Relaxed point defects in MgSnSb2 (I-42d)

Each is one defect in a periodic cell, named by the atoms that it adds and removes. Nearby atoms may have rearranged, and its site needn't be the most stable one. Unless it was free, the lattice is the bulk crystal's, which may come from another functional.

One Sb vacancy (Mg12Sb23Sn12, charge -3), relaxed in r2SCAN+rVV10:
47
Lattice="3.269 -9.8071 -6.4214 3.269 9.8071 -6.4214 9.8071 -3.269 6.4214" pbc="T T T"
Sn 9.089 0.337 -9.912
Mg 6.529 -3.208 -9.72
Sb 4.956 -4.845 -8.097
Sb 5.041 1.608 -8.149
Sb 8.173 -1.667 -8.049
Mg 3.349 3.237 -6.522
Mg 3.283 -3.331 -6.426
Mg 9.818 -3.294 -6.437
Sn 6.507 -0.103 -6.409
Sn 6.122 -6.717 -6.238
Mg 3.704 -9.344 -5.929
Sb 14.81 -4.777 -4.975
Sb 8.082 -4.95 -4.949
Sb 11.482 -1.635 -4.86
Sb 8.174 1.62 -4.865
Sb 4.911 4.889 -4.857
Sb 4.812 -1.645 -4.726
Mg 3.591 -6.805 -3.463
Sn 13.099 -3.319 -3.26
Mg 9.651 -6.541 -3.208
Sn 6.571 -3.309 -3.233
Mg 9.82 -0.008 -3.242
Sn 6.509 3.232 -3.201
Mg 3.238 0.036 -3.08
Sb 8.062 -8.431 -1.826
Sb 8.215 4.904 -1.657
Sb 4.954 -5.018 -1.646
Sb 11.423 -4.944 -1.619
Sb 8.131 -1.592 -1.571
Sb 11.488 1.639 -1.646
Sb 11.685 -11.597 -1.533
Sb 4.823 1.719 -1.474
Sb 1.592 -1.457 -1.312
Sn 9.9 -9.821 -0.128
Mg 6.688 -6.668 -0.119
Sn 3.337 -3.266 -0.003
Sn 9.82 -3.257 -0.004
Sn 9.833 3.26 -0.002
Mg 6.394 -0.035 0.083
Sb 8.178 -4.938 1.586
Sb 11.496 -1.605 1.587
Sb 8.112 1.649 1.609
Sb 11.555 -8.282 1.664
Sb 4.638 -1.474 1.795
Mg 6.577 -3.177 3.199
Sn 9.81 0.037 3.21
Sn 9.959 -6.458 3.289

One Sb vacancy (Mg12Sb23Sn12, charge +1), relaxed in r2SCAN+rVV10:
47
Lattice="3.269 -9.8071 -6.4214 3.269 9.8071 -6.4214 9.8071 -3.269 6.4214" pbc="T T T"
Mg 6.36 3.483 -9.563
Mg 6.611 -3.379 -9.468
Sb 8.224 -1.499 -8.13
Sb 4.936 1.632 -8.068
Sb 4.968 -5.052 -7.887
Mg 3.334 -3.251 -6.508
Mg 9.812 -3.291 -6.509
Sn 6.561 0.002 -6.425
Mg 3.304 3.245 -6.423
Mg 9.827 3.233 -6.404
Sn 6.576 6.487 -6.398
Sn 6.303 -6.911 -6.102
Sb 8.042 -4.936 -4.986
Sb 11.406 -1.632 -4.872
Sb 4.88 -1.611 -4.832
Sb 8.143 1.654 -4.779
Sb 4.898 4.882 -4.782
Sb 14.741 -4.998 -4.678
Sn 6.475 -9.591 -3.419
Mg 9.797 -6.422 -3.327
Sn 6.577 -3.251 -3.275
Sn 13.064 -3.249 -3.241
Mg 9.838 0.034 -3.24
Mg 3.336 0.071 -3.206
Sn 6.5 3.25 -3.126
Sb 8.18 -8.09 -1.709
Sb 8.232 -1.639 -1.655
Sb 11.479 -11.428 -1.59
Sb 4.976 -4.922 -1.637
Sb 11.449 -4.906 -1.645
Sb 1.736 -1.62 -1.598
Sb 11.493 1.62 -1.607
Sb 8.222 4.887 -1.6
Sb 4.874 1.613 -1.462
Sn 9.762 -9.805 -0.069
Mg 12.929 6.321 -0.093
Sn 9.827 -3.273 -0.01
Mg 6.594 -0.064 -0.038
Sn 9.843 3.227 0.021
Sb 11.4 -8.088 1.486
Sb 8.144 -4.864 1.605
Sb 4.884 -1.584 1.608
Sb 11.455 -1.63 1.609
Sb 8.152 1.626 1.61
Sn 9.811 -6.481 3.226
Mg 6.536 -3.225 3.234
Sn 9.845 0.031 3.218

One Sb vacancy (Mg12Sb23Sn12, charge -1), relaxed in r2SCAN+rVV10:
47
Lattice="3.269 -9.8071 -6.4214 3.269 9.8071 -6.4214 9.8071 -3.269 6.4214" pbc="T T T"
Sn 9.368 0.264 -9.788
Mg 6.616 -3.223 -9.593
Mg 6.529 3.307 -9.596
Sb 4.98 -4.869 -8.05
Sb 8.295 -1.68 -7.971
Sb 4.993 1.58 -8.033
Sn 13.012 -0.032 -6.468
Mg 3.392 -9.729 -6.425
Mg 9.738 -3.467 -6.364
Sn 6.589 -0.113 -6.401
Mg 3.348 3.244 -6.43
Sn 6.028 -6.9 -6.315
Sb 7.924 -5.124 -4.945
Sb 14.811 -4.838 -4.817
Sb 11.388 -1.697 -4.835
Sb 4.859 -1.643 -4.783
Sb 8.182 1.641 -4.835
Sb 4.927 4.908 -4.803
Mg 9.726 -6.502 -3.281
Sn 6.581 -3.305 -3.267
Sn 13.085 -3.267 -3.224
Mg 9.809 0.011 -3.228
Mg 3.349 0.085 -3.183
Sn 6.537 3.246 -3.172
Sb 8.148 -8.26 -1.751
Sb 11.536 -11.397 -1.596
Sb 4.988 -4.94 -1.604
Sb 11.414 -4.915 -1.64
Sb 1.764 -1.613 -1.562
Sb 8.158 -1.618 -1.606
Sb 11.52 1.61 -1.63
Sb 8.234 4.93 -1.629
Sb 4.858 1.707 -1.489
Mg 13.11 -6.537 -0.079
Mg 6.658 -6.614 -0.038
Sn 9.83 -3.24 -0.002
Mg 6.469 -0.025 0.01
Sn 9.897 3.296 -0.038
Sn 3.372 -3.285 0.058
Sb 11.467 -8.201 1.534
Sb 8.16 1.699 1.529
Sb 8.185 -4.886 1.62
Sb 11.459 -1.592 1.627
Sb 4.779 -1.486 1.736
Sn 9.888 -6.505 3.228
Mg 6.551 -3.17 3.203
Sn 9.822 0.137 3.182

One Sb vacancy (Mg12Sb23Sn12, charge -2, atomic moments summing to 0.4 μB), relaxed in r2SCAN+rVV10:
47
Lattice="3.269 -9.8071 -6.4214 3.269 9.8071 -6.4214 9.8071 -3.269 6.4214" pbc="T T T"
Sn 9.248 0.231 -9.84
Mg 6.541 -3.187 -9.713
Sb 4.952 -4.827 -8.106
Sb 5.032 1.612 -8.126
Sb 8.198 -1.704 -8.001
Mg 3.347 3.232 -6.495
Mg 9.791 -3.377 -6.405
Sn 6.521 -0.101 -6.416
Sn 6.057 -6.753 -6.287
Mg 3.746 -9.393 -6.029
Sb 14.83 -4.744 -4.96
Sb 8.005 -5.022 -4.939
Sb 11.429 -1.667 -4.837
Sb 4.819 -1.642 -4.756
Sb 8.151 1.627 -4.848
Sb 4.904 4.896 -4.841
Mg 3.523 -6.766 -3.429
Sn 13.102 -3.299 -3.251
Mg 9.681 -6.525 -3.236
Sn 6.57 -3.292 -3.249
Mg 9.789 -0.004 -3.239
Sn 6.492 3.235 -3.186
Mg 3.261 0.043 -3.126
Sb 8.096 -8.351 -1.77
Sb 4.963 -5.006 -1.672
Sb 8.215 4.903 -1.653
Sb 11.412 -4.919 -1.632
Sb 8.127 -1.597 -1.573
Sb 11.486 1.614 -1.642
Sb 11.651 -11.512 -1.504
Sb 4.801 1.712 -1.478
Sb 1.659 -1.542 -1.404
Sn 9.827 -9.838 -0.066
Mg 6.651 -6.633 -0.064
Mg 13.082 -6.566 -0.045
Sn 3.36 -3.311 0.007
Sn 9.822 -3.241 0
Sn 9.87 3.287 -0.02
Mg 6.42 -0.003 0.055
Sb 11.527 -8.253 1.618
Sb 8.192 -4.914 1.611
Sb 11.474 -1.592 1.607
Sb 8.136 1.684 1.576
Sb 4.731 -1.521 1.747
Mg 6.593 -3.178 3.238
Sn 9.797 0.078 3.203
Sn 9.92 -6.493 3.275

One Mg vacancy (Mg11Sb24Sn12, charge -2), relaxed in r2SCAN+rVV10:
47
Lattice="3.269 -9.8071 -6.4214 3.269 9.8071 -6.4214 9.8071 -3.269 6.4214" pbc="T T T"
Mg 6.485 -3.112 -9.816
Sb 4.928 -4.816 -8.142
Sb 8.137 -1.643 -8.054
Sb 4.904 1.652 -8.078
Sn 6.437 -6.534 -6.462
Mg 9.792 -3.282 -6.453
Mg 3.278 -3.298 -6.431
Sn 13.098 -0.069 -6.444
Sn 6.483 -0.01 -6.424
Mg 3.283 3.264 -6.43
Sb 4.739 -8.433 -5.171
Sb 14.877 -4.627 -5.137
Sb 8.13 -4.925 -4.846
Sb 11.412 -1.654 -4.8
Sb 8.165 1.635 -4.837
Sb 4.913 4.925 -4.817
Sb 4.818 -1.615 -4.745
Mg 3.333 -6.685 -3.4
Sn 6.466 -9.75 -3.291
Sn 13.129 -3.339 -3.287
Mg 9.786 -6.543 -3.222
Sn 6.519 -3.284 -3.209
Mg 9.776 -0.012 -3.214
Sn 6.536 3.269 -3.204
Mg 3.106 -0.065 -3.04
Sb 4.872 -4.979 -1.661
Sb 8.174 -8.205 -1.618
Sb 11.446 -4.922 -1.618
Sb 8.151 -1.638 -1.567
Sb 4.873 1.634 -1.596
Sb 11.45 1.609 -1.637
Sb 8.215 4.89 -1.596
Sb 11.743 -11.56 -1.281
Sb 1.414 -1.523 -1.245
Mg 6.575 -6.522 -0.001
Sn 9.829 -3.279 0.025
Sn 3.313 -3.245 0
Mg 6.509 0.017 0.049
Sn 9.904 3.291 0.024
Sb 11.439 -8.192 1.605
Sb 11.466 -1.627 1.645
Sb 8.202 1.663 1.608
Sb 8.191 -4.907 1.673
Sb 4.974 -1.668 1.722
Sn 9.911 -6.504 3.292
Sn 9.754 -0.03 3.265
Mg 6.72 -3.202 3.392

One Sn vacancy (Mg12Sb24Sn11, charge -4), loosely relaxed in r2SCAN+rVV10:
47
Lattice="3.269 -9.8071 -6.4214 3.269 9.8071 -6.4214 9.8071 -3.269 6.4214" pbc="T T T"
Mg 6.602 -0.031 -12.774
Sn 9.783 -0.194 -9.487
Mg 6.666 -3.059 -9.353
Mg 6.397 3.08 -9.349
Sb 4.898 -4.87 -7.968
Sb 7.936 -1.233 -7.597
Sb 5.08 1.349 -7.545
Mg 9.626 -3.202 -6.54
Mg 3.357 3.332 -6.534
Sn 6.507 -6.625 -6.403
Sn 13.082 -0.014 -6.396
Sn 6.566 6.5 -6.397
Mg 3.298 -3.176 -6.284
Mg 9.755 3.1 -6.31
Sb 7.759 1.428 -5.258
Sb 5.251 -1.463 -5.234
Sb 11.369 -1.655 -4.852
Sb 8.161 -4.95 -4.818
Sb 4.912 -8.218 -4.662
Sb 14.714 -4.843 -4.671
Sb 4.82 5.02 -4.7
Mg 3.445 -0.148 -3.495
Mg 9.614 0.164 -3.52
Sn 6.353 -3.277 -3.366
Sn 6.634 3.225 -3.365
Mg 9.829 -6.551 -3.233
Sn 13.124 -3.046 -3.054
Sb 8.145 -1.65 -1.798
Sb 1.741 -1.588 -1.651
Sb 4.878 1.623 -1.726
Sb 11.346 1.637 -1.691
Sb 11.487 -11.476 -1.582
Sb 8.205 -8.185 -1.622
Sb 4.932 -4.992 -1.558
Sb 11.461 -4.912 -1.636
Sb 8.128 4.938 -1.589
Sn 9.779 -3.24 -0.101
Mg 6.565 0.002 -0.139
Sn 9.84 3.346 0.03
Sb 11.491 -1.632 1.52
Sb 8.179 -4.924 1.564
Sb 4.985 -1.613 1.56
Sb 8.192 1.604 1.573
Sb 11.52 -8.246 1.693
Sn 9.841 -6.532 3.213
Mg 6.55 -3.288 3.205
Sn 9.872 -0.022 3.204

One Sn vacancy (Mg12Sb24Sn11, charge -3, atomic moments summing to 0.4 μB), loosely relaxed in r2SCAN+rVV10:
47
Lattice="3.269 -9.8071 -6.4214 3.269 9.8071 -6.4214 9.8071 -3.269 6.4214" pbc="T T T"
Sn 9.705 -0.18 -9.478
Mg 6.597 -3.106 -9.41
Mg 6.462 3.116 -9.395
Sb 4.878 -4.884 -7.98
Sb 7.744 -1.226 -7.588
Sb 5.27 1.294 -7.558
Mg 9.627 -3.153 -6.481
Mg 3.38 3.273 -6.493
Sn 6.515 -6.616 -6.427
Sn 6.568 6.517 -6.404
Mg 3.293 -3.205 -6.278
Mg 9.776 3.123 -6.3
Sb 5.242 -1.505 -5.209
Sb 7.772 1.504 -5.194
Sb 8.155 -4.931 -4.835
Sb 11.41 -1.637 -4.822
Sb 4.909 -8.196 -4.701
Sb 14.72 -4.861 -4.733
Sb 4.833 5.004 -4.731
Mg 3.449 -0.146 -3.491
Mg 9.626 0.16 -3.493
Sn 6.374 -3.283 -3.339
Sn 6.62 3.264 -3.322
Mg 9.818 -6.555 -3.233
Sn 13.185 -3.103 -3.059
Sb 8.15 -1.649 -1.783
Sb 1.75 -1.585 -1.659
Sb 4.884 1.622 -1.729
Sb 11.379 1.614 -1.68
Sb 11.485 -11.469 -1.599
Sb 8.172 -8.193 -1.627
Sb 11.476 -4.927 -1.64
Sb 8.124 4.978 -1.582
Sb 4.947 -4.976 -1.543
Sn 9.787 -3.256 -0.11
Mg 6.543 -0.011 -0.13
Sn 9.818 -9.811 0.009
Mg 0.07 -0.019 0.036
Sn 9.821 3.323 0.019
Sb 11.486 -1.655 1.519
Sb 8.188 -4.915 1.572
Sb 4.94 -1.597 1.591
Sb 8.171 1.598 1.565
Sb 11.501 -8.243 1.697
Sn 9.842 -6.524 3.222
Mg 6.55 -3.27 3.191
Sn 9.862 -0.02 3.186

One interstitial Sb atom (Mg12Sb25Sn12, charge +1), relaxed in r2SCAN+rVV10:
49
Lattice="3.269 -9.8071 -6.4214 3.269 9.8071 -6.4214 9.8071 -3.269 6.4214" pbc="T T T"
Mg 6.729 -3.228 -9.568
Sb 4.636 -5.071 -8.027
Sb 8.226 -1.543 -7.999
Sb 4.89 1.65 -8.02
Sn 6.562 -6.556 -6.5
Mg 9.836 -3.207 -6.432
Sn 6.565 0.059 -6.408
Sn 13.066 -0.124 -6.288
Mg 3.538 9.549 -6.236
Sb 4.911 4.956 -5.005
Sb 14.566 -5.013 -4.886
Sb 8.223 -4.913 -4.909
Sb 4.965 -8.161 -4.789
Sb 4.947 -1.632 -4.846
Sb 8.25 1.665 -4.821
Sb 11.359 -1.643 -4.659
Sn 6.498 3.316 -3.372
Sn 6.6 -3.288 -3.261
Mg 3.344 0.058 -3.298
Sn 6.646 -9.801 -3.241
Mg 3.31 -6.55 -3.184
Mg 9.821 -6.51 -3.237
Sn 13.063 -3.303 -3.159
Mg 9.78 0.046 -3.083
Sb 7.982 5.237 -2.007
Sb 1.785 -1.635 -1.693
Sb 4.969 1.672 -1.68
Sb 8.341 -8.257 -1.614
Sb 5.039 -4.973 -1.644
Sb 11.401 -4.904 -1.58
Sb 8.141 -1.635 -1.572
Sb 11.361 1.806 -1.536
Sb 11.248 -11.992 -1.104
Sn 9.407 3.551 -0.316
Sn 3.446 -3.259 -0.094
Mg 6.675 -6.605 -0.05
Mg 13.039 -6.469 0.018
Sn 9.804 -3.243 0.018
Mg 12.999 -0.055 -0.034
Mg 6.654 0.171 -0.04
Sb 5.012 -1.498 1.471
Sb 11.511 -8.226 1.604
Sb 8.22 -4.945 1.607
Sb 8.31 1.713 1.659
Sb 11.28 -1.569 1.766
Sb 11.287 1.729 1.823
Mg 6.64 -3.15 3.036
Sn 9.887 -6.561 3.206
Sn 9.262 -0.405 3.545

One interstitial Sb atom (Mg12Sb25Sn12, charge +3), relaxed in r2SCAN+rVV10:
49
Lattice="3.269 -9.8071 -6.4214 3.269 9.8071 -6.4214 9.8071 -3.269 6.4214" pbc="T T T"
Mg 6.822 -3.136 -9.511
Sb 5.103 1.497 -8.161
Sb 4.865 -4.902 -8.085
Sb 8.375 -1.544 -7.944
Sn 6.54 -6.518 -6.438
Sn 6.65 -0.007 -6.371
Sn 12.997 0.02 -6.376
Mg 9.838 -3.241 -6.282
Sb 4.939 4.788 -5.031
Sb 14.719 -4.994 -4.911
Sb 4.942 -1.623 -4.852
Sb 4.881 -8.131 -4.838
Sb 8.142 -4.889 -4.808
Sb 8.25 1.698 -4.789
Sb 11.494 -1.658 -4.694
Mg 3.405 0.079 -3.292
Sn 6.589 -9.697 -3.244
Mg 3.319 -6.466 -3.246
Mg 9.803 -6.505 -3.242
Sn 13.13 -3.372 -3.178
Sn 6.518 -3.257 -3.199
Mg 9.826 -0.008 -3.152
Sn 6.515 3.223 -3.189
Sb 1.652 -1.489 -1.748
Sb 8.032 5.097 -1.742
Sb 8.202 -8.1 -1.6
Sb 4.872 -4.868 -1.575
Sb 11.416 -4.911 -1.601
Sb 8.138 -1.595 -1.614
Sb 4.917 1.635 -1.556
Sb 11.478 1.736 -1.596
Sb 11.263 -11.572 -1.476
Mg 13.172 -0.281 -0.286
Sn 9.612 3.408 -0.184
Sn 9.79 -3.224 -0.056
Sn 3.238 -3.106 -0.123
Mg 6.546 -6.474 -0.025
Mg 13.066 -6.466 -0.007
Mg 0.062 -0.005 -0.017
Mg 6.553 0.002 0.021
Sb 11.482 -8.192 1.553
Sb 8.207 -4.884 1.578
Sb 4.863 -1.596 1.584
Sb 11.41 -1.581 1.633
Sb 8.196 1.658 1.6
Sb 11.763 1.655 1.575
Sn 9.902 -6.494 3.13
Mg 6.536 -3.247 3.071
Sn 9.62 -0.13 3.354

One interstitial Sb atom (Mg12Sb25Sn12, charge -1), relaxed in r2SCAN+rVV10:
49
Lattice="3.269 -9.8071 -6.4214 3.269 9.8071 -6.4214 9.8071 -3.269 6.4214" pbc="T T T"
Mg 6.431 -3.183 -9.848
Sn 9.798 -0.114 -9.679
Mg 6.501 3.196 -9.727
Sb 5.052 -4.987 -8.186
Sb 8.119 -1.718 -8.07
Sb 4.848 1.977 -7.739
Mg 3.488 -3.167 -6.77
Sn 6.574 0.045 -6.501
Sn 6.482 -6.657 -6.41
Mg 9.745 -3.279 -6.423
Sn 13.095 -0.05 -6.437
Mg 9.81 3.228 -6.392
Mg 3.185 3.48 -6.022
Sb 4.784 -8.402 -4.902
Sb 4.933 -1.63 -4.918
Sb 8.15 -4.973 -4.836
Sb 11.281 -1.511 -4.837
Sb 8.186 1.642 -4.771
Sb 5.078 5.006 -4.663
Sb 14.404 -4.524 -4.325
Sn 6.529 -3.279 -3.272
Mg 3.37 0.063 -3.342
Mg 9.756 0.108 -3.126
Sn 6.647 3.286 -3.107
Mg 9.858 6.433 -3.129
Mg 9.678 -6.492 -3.042
Sn 12.843 -2.79 -2.892
Sb 12.171 1.165 -2.217
Sb 4.955 -5.008 -1.692
Sb 1.847 -1.616 -1.71
Sb 8.094 -8.265 -1.574
Sb 11.377 -4.78 -1.559
Sb 8.143 -1.632 -1.608
Sb 4.938 1.606 -1.606
Sb 11.474 -11.613 -1.473
Sb 8.196 4.92 -1.452
Sn 3.392 -3.325 -0.064
Sb 12.073 2.955 -0.066
Mg 6.529 -0.011 0.023
Mg 12.941 6.024 -0.005
Sn 9.672 -3.292 0.071
Sn 9.484 3.524 0.599
Sb 11.787 -8.215 1.198
Sb 5.009 -1.724 1.622
Sb 11.333 -1.643 1.626
Sb 8.197 -5.029 1.693
Sb 7.962 1.557 1.876
Sn 10.251 -6.58 2.888
Sn 9.738 -0.089 3.327

One interstitial Sb atom (Mg12Sb25Sn12, charge -3), relaxed in r2SCAN+rVV10:
49
Lattice="3.269 -9.8071 -6.4214 3.269 9.8071 -6.4214 9.8071 -3.269 6.4214" pbc="T T T"
Mg 6.543 -3.245 -9.705
Mg 6.3 3.254 -9.679
Sb 8.266 -1.664 -8.11
Sb 4.807 1.599 -7.916
Sb 4.93 -4.555 -7.818
Sn 6.428 -6.568 -6.565
Sn 6.641 -0.013 -6.46
Sn 12.937 -0.009 -6.493
Mg 9.667 3.336 -6.466
Sn 6.27 6.5 -6.547
Mg 9.849 -3.314 -6.425
Mg 3.224 2.651 -5.81
Sb 14.866 -4.851 -5.041
Sb 7.912 -4.794 -4.956
Sb 4.746 -8.164 -4.891
Sb 4.717 -1.405 -4.912
Sb 11.401 -1.652 -4.736
Sb 8.284 1.604 -4.736
Sb 4.836 4.721 -4.748
Sn 6.521 -9.773 -3.368
Sn 6.208 -3.243 -3.397
Mg 9.436 -6.335 -3.301
Sn 13.192 -3.359 -3.317
Sn 12.819 3.412 -3.291
Sn 6.657 3.308 -3.132
Mg 9.855 -0.035 -2.977
Mg 3.963 0.219 -2.846
Sb 11.625 -5.283 -2.004
Sb 1.706 -1.477 -1.968
Sb 11.475 -11.147 -1.765
Sb 8.175 -2.04 -1.827
Sb 4.701 -4.955 -1.686
Sb 8.351 5.098 -1.726
Sb 8.028 -8.118 -1.644
Sb 11.643 1.592 -1.383
Sb 5.416 1.766 -1.101
Sn 10.215 -3.47 -0.222
Sn 9.768 3.304 -0.059
Mg 7.044 -0.399 0.105
Mg 12.883 -6.469 0.152
Sb 10.222 -0.606 0.508
Sb 8.143 -4.768 1.305
Sb 4.816 -1.661 1.406
Sb 7.852 1.924 1.546
Sb 11.207 -8.136 1.612
Sb 11.304 -2.137 2.688
Mg 6.679 -3.072 3.007
Sn 9.83 0.572 3.203
Mg 9.837 -3.154 6.067

One interstitial Sb atom (Mg12Sb25Sn12, charge +2, atomic moments summing to 0.5 μB), relaxed in r2SCAN+rVV10:
49
Lattice="3.269 -9.8071 -6.4214 3.269 9.8071 -6.4214 9.8071 -3.269 6.4214" pbc="T T T"
Mg 6.716 -3.192 -9.556
Sb 4.754 -5.007 -8.055
Sb 4.975 1.616 -8.094
Sb 8.255 -1.53 -8.01
Sn 6.601 -6.533 -6.482
Mg 3.269 -3.2 -6.414
Mg 9.81 -3.185 -6.393
Sn 6.605 0.06 -6.411
Sn 13.032 -0.047 -6.328
Mg 3.482 9.652 -6.329
Sb 4.898 4.936 -4.973
Sb 14.62 -4.988 -4.913
Sb 8.218 -4.89 -4.861
Sb 4.966 -1.615 -4.86
Sb 4.955 -8.135 -4.834
Sb 8.269 1.696 -4.833
Sb 11.4 -1.633 -4.687
Sn 6.623 -9.762 -3.262
Mg 3.411 0.067 -3.271
Sn 6.515 3.3 -3.341
Mg 3.326 -6.515 -3.239
Mg 9.855 -6.496 -3.238
Sn 6.577 -3.27 -3.24
Sn 13.088 -3.307 -3.184
Mg 9.781 0.034 -3.128
Sb 7.975 5.221 -1.931
Sb 1.753 -1.585 -1.719
Sb 8.301 -8.197 -1.643
Sb 4.981 -4.937 -1.635
Sb 11.437 -4.895 -1.585
Sb 8.158 -1.623 -1.591
Sb 5.007 1.67 -1.63
Sb 11.393 1.781 -1.576
Sb 11.25 -11.824 -1.246
Sn 9.497 3.551 -0.316
Mg 6.653 -6.545 -0.07
Sn 3.367 -3.223 -0.106
Mg 13.118 -0.092 -0.134
Sn 9.824 -3.227 -0.014
Mg 6.663 0.113 -0.006
Sb 4.958 -1.525 1.489
Sb 11.498 -8.202 1.576
Sb 8.226 -4.908 1.583
Sb 8.336 1.702 1.643
Sb 11.379 -1.567 1.702
Sb 11.374 1.694 1.674
Mg 6.601 -3.171 3.022
Sn 9.896 -6.522 3.172
Sn 9.469 -0.337 3.492

One interstitial Sn atom (Mg12Sb24Sn13, charge +2), relaxed in r2SCAN+rVV10:
49
Lattice="3.269 -9.8071 -6.4214 3.269 9.8071 -6.4214 9.8071 -3.269 6.4214" pbc="T T T"
Mg 6.686 -3.159 -9.477
Sb 5.036 1.545 -8.132
Sb 4.848 -4.949 -8.012
Sb 8.293 -1.568 -7.939
Mg 3.405 3.101 -6.6
Sn 6.569 -6.553 -6.423
Mg 3.263 -3.225 -6.409
Sn 6.592 0.004 -6.378
Sn 13.003 -0.004 -6.368
Mg 3.324 9.754 -6.387
Mg 9.804 -3.245 -6.314
Sb 4.877 4.894 -4.872
Sb 4.905 -8.165 -4.83
Sb 14.689 -4.965 -4.839
Sb 8.16 -4.904 -4.793
Sb 4.918 -1.627 -4.819
Sb 8.219 1.68 -4.806
Sb 11.427 -1.637 -4.71
Mg 3.308 -6.507 -3.26
Sn 6.572 -9.765 -3.228
Mg 9.825 -6.522 -3.223
Sn 6.516 -3.277 -3.191
Sn 13.076 -3.322 -3.185
Mg 3.339 0.023 -3.217
Mg 9.768 -0.002 -3.162
Sn 6.499 3.241 -3.238
Sb 1.636 -1.587 -1.673
Sb 8.019 5.079 -1.744
Sb 8.211 -8.15 -1.618
Sb 4.886 -4.923 -1.589
Sb 11.426 -4.915 -1.583
Sb 8.141 -1.626 -1.59
Sb 4.938 1.62 -1.578
Sb 11.43 1.679 -1.606
Sb 11.263 -11.627 -1.444
Sn 9.643 3.436 -0.184
Sn 3.246 -3.223 -0.071
Mg 6.567 -6.523 -0.028
Sn 9.796 -3.249 -0.021
Mg 6.569 0.007 0.027
Sb 11.463 -8.194 1.57
Sb 8.192 -4.908 1.592
Sb 4.872 -1.611 1.562
Sb 11.427 -1.615 1.646
Sn 11.544 1.608 1.6
Sb 8.224 1.652 1.617
Mg 6.52 -3.258 3.08
Sn 9.853 -6.539 3.165
Sn 9.626 -0.19 3.398

One interstitial Sn atom (Mg12Sb24Sn13, charge +1, atomic moments summing to 0.5 μB), relaxed in r2SCAN+rVV10:
49
Lattice="3.269 -9.8071 -6.4214 3.269 9.8071 -6.4214 9.8071 -3.269 6.4214" pbc="T T T"
Mg 6.637 -3.248 -9.493
Sb 4.971 1.6 -8.074
Sb 4.773 -5.044 -8.012
Sb 8.239 -1.591 -7.976
Sn 6.585 -6.563 -6.44
Mg 3.284 -3.248 -6.412
Mg 9.823 -3.232 -6.368
Sn 6.59 0.026 -6.396
Sn 13.022 -0.055 -6.328
Mg 3.419 9.651 -6.294
Sb 4.86 4.922 -4.922
Sb 4.933 -8.159 -4.8
Sb 14.652 -5 -4.838
Sb 8.207 -4.914 -4.824
Sb 4.939 -1.631 -4.829
Sb 8.238 1.671 -4.812
Sb 11.39 -1.638 -4.677
Sn 6.498 3.288 -3.314
Sn 6.586 -9.794 -3.223
Mg 3.297 -6.517 -3.232
Mg 9.848 -6.537 -3.225
Sn 6.567 -3.276 -3.213
Sn 13.09 -3.312 -3.187
Mg 3.365 0.044 -3.241
Mg 9.765 0.019 -3.118
Sb 7.99 5.199 -1.917
Sb 1.694 -1.597 -1.69
Sb 8.256 -8.199 -1.617
Sb 4.94 -4.928 -1.617
Sb 11.452 -4.926 -1.588
Sb 8.158 -1.639 -1.555
Sb 4.986 1.643 -1.612
Sb 11.374 1.758 -1.587
Sb 11.238 -11.826 -1.255
Sn 9.526 3.553 -0.265
Sn 3.306 -3.24 -0.075
Mg 13.102 -0.093 -0.134
Mg 6.599 -6.551 -0.046
Sn 9.835 -3.269 -0.006
Mg 6.654 0.113 0.024
Sb 4.916 -1.525 1.488
Sb 11.469 -8.193 1.586
Sb 8.196 -4.91 1.584
Sb 8.327 1.694 1.649
Sb 11.386 -1.606 1.69
Sn 11.345 1.636 1.651
Mg 6.57 -3.161 3.02
Sn 9.848 -6.535 3.18
Sn 9.475 -0.338 3.483

Mg in place of one Sb atom (Mg13Sb23Sn12, charge +1), relaxed in r2SCAN+rVV10:
48
Lattice="3.269 -9.8071 -6.4214 3.269 9.8071 -6.4214 9.8071 -3.269 6.4214" pbc="T T T"
Mg 6.829 0.03 -9.618
Mg 6.624 -3.273 -9.542
Mg 6.292 3.599 -9.409
Sb 5.001 -4.913 -8.028
Sb 5.003 1.511 -8.01
Sb 8.371 -1.688 -7.895
Mg 3.343 -3.267 -6.541
Sn 13.026 -0.031 -6.49
Mg 3.361 3.32 -6.396
Sn 6.014 -6.976 -6.316
Mg 9.75 -3.582 -6.284
Sn 6.649 -0.132 -6.238
Sb 7.869 -5.172 -4.939
Sb 11.359 -1.661 -4.876
Sb 14.803 -4.812 -4.818
Sb 4.844 -1.675 -4.755
Sb 8.205 1.707 -4.783
Sb 4.96 4.968 -4.798
Sn 6.385 -9.568 -3.333
Mg 9.762 -6.477 -3.344
Sn 6.581 -3.328 -3.263
Sn 12.994 -3.264 -3.248
Mg 9.811 0.023 -3.222
Mg 3.378 0.13 -3.203
Sn 6.538 3.299 -3.143
Sb 11.496 -11.32 -1.715
Sb 8.21 -8.15 -1.696
Sb 11.594 1.615 -1.702
Sb 11.411 -4.938 -1.64
Sb 1.76 -1.585 -1.633
Sb 8.181 -1.635 -1.649
Sb 8.272 4.975 -1.629
Sb 4.975 -4.885 -1.549
Sb 4.878 1.733 -1.499
Mg 6.547 0.026 -0.078
Sn 9.92 3.243 -0.135
Mg 6.628 -6.571 -0.019
Sn 3.347 -3.208 0.038
Sn 9.844 -3.225 -0.034
Sb 11.436 -8.14 1.469
Sb 8.209 1.725 1.496
Sb 8.176 -4.836 1.579
Sb 11.491 -1.589 1.58
Sb 4.873 -1.468 1.644
Sn 9.882 -6.445 3.148
Sn 9.877 0.163 3.125
Mg 6.555 -3.157 3.159
Mg 9.805 -3.214 6.189
